Relaxed surfaces of HfRh2Mg2Ag (P4/mmm)

Miller indices refer to the conventional cell with roughly a = 3.2 Å, c = 9.6 Å. A slab's termination, or an adsorbate's site, needn't be the most stable one. Unless it was free, the lattice is the bulk crystal's, which may come from another functional.

A (001) slab (2 Ag, 2 Hf, 4 Mg and 4 Rh atoms), relaxed in PBEsol with the first 6 atoms held:
12
Lattice="3.179 0 0 0 3.179 0 0 0 32.8523" pbc="T T F"
Rh 1.59 1.59 12.208
Mg 0 0 13.821
Ag 1.59 1.59 15.558
Mg 0 0 17.294
Rh 1.59 1.59 18.908
Hf 0 0 20.455
Mg 0 0 7.565
Rh 1.59 1.59 9.104
Hf 0 0 10.679
Rh 1.59 1.59 22.001
Mg 0 0 23.647
Ag 1.59 1.59 25.325

A (001) slab (8 Ag, 8 Hf, 16 Mg and 16 Rh atoms), relaxed in PBEsol:
48
Lattice="3.179 0 0 0 12.7162 0 0 0 34.5888" pbc="T T F"
Ag 1.59 8.095 7.562
Ag 1.59 10.979 7.562
Mg 0 0.011 9.171
Mg 0 6.347 9.171
Mg 0 3.179 9.275
Mg 0 9.537 9.277
Rh 1.59 1.579 10.812
Rh 1.59 4.779 10.812
Rh 1.59 7.948 10.839
Rh 1.59 11.126 10.839
Hf 0 3.179 12.379
Hf 0 6.362 12.379
Hf 0 9.537 12.41
Hf 0 12.712 12.379
Rh 1.59 1.586 13.911
Rh 1.59 4.772 13.911
Rh 1.59 7.947 13.943
Rh 1.59 11.127 13.943
Mg 0 0.004 15.547
Mg 0 3.179 15.536
Mg 0 6.354 15.547
Mg 0 9.537 15.56
Ag 1.59 1.59 17.282
Ag 1.59 4.768 17.282
Ag 1.59 7.948 17.307
Ag 1.59 11.127 17.307
Mg 0 3.179 19.028
Mg 0 6.363 19.042
Mg 0 12.712 19.042
Mg 0 9.537 19.053
Rh 1.59 1.589 20.646
Rh 1.59 4.769 20.646
Rh 1.59 7.944 20.678
Rh 1.59 11.13 20.678
Hf 0 0.004 22.209
Hf 0 3.179 22.179
Hf 0 6.354 22.209
Hf 0 9.537 22.21
Rh 1.59 1.59 23.75
Rh 1.59 4.768 23.75
Rh 1.59 7.937 23.777
Rh 1.59 11.137 23.777
Mg 0 3.179 25.312
Mg 0 9.537 25.314
Mg 0 6.369 25.418
Mg 0 12.705 25.418
Ag 1.59 1.737 27.027
Ag 1.59 4.621 27.027
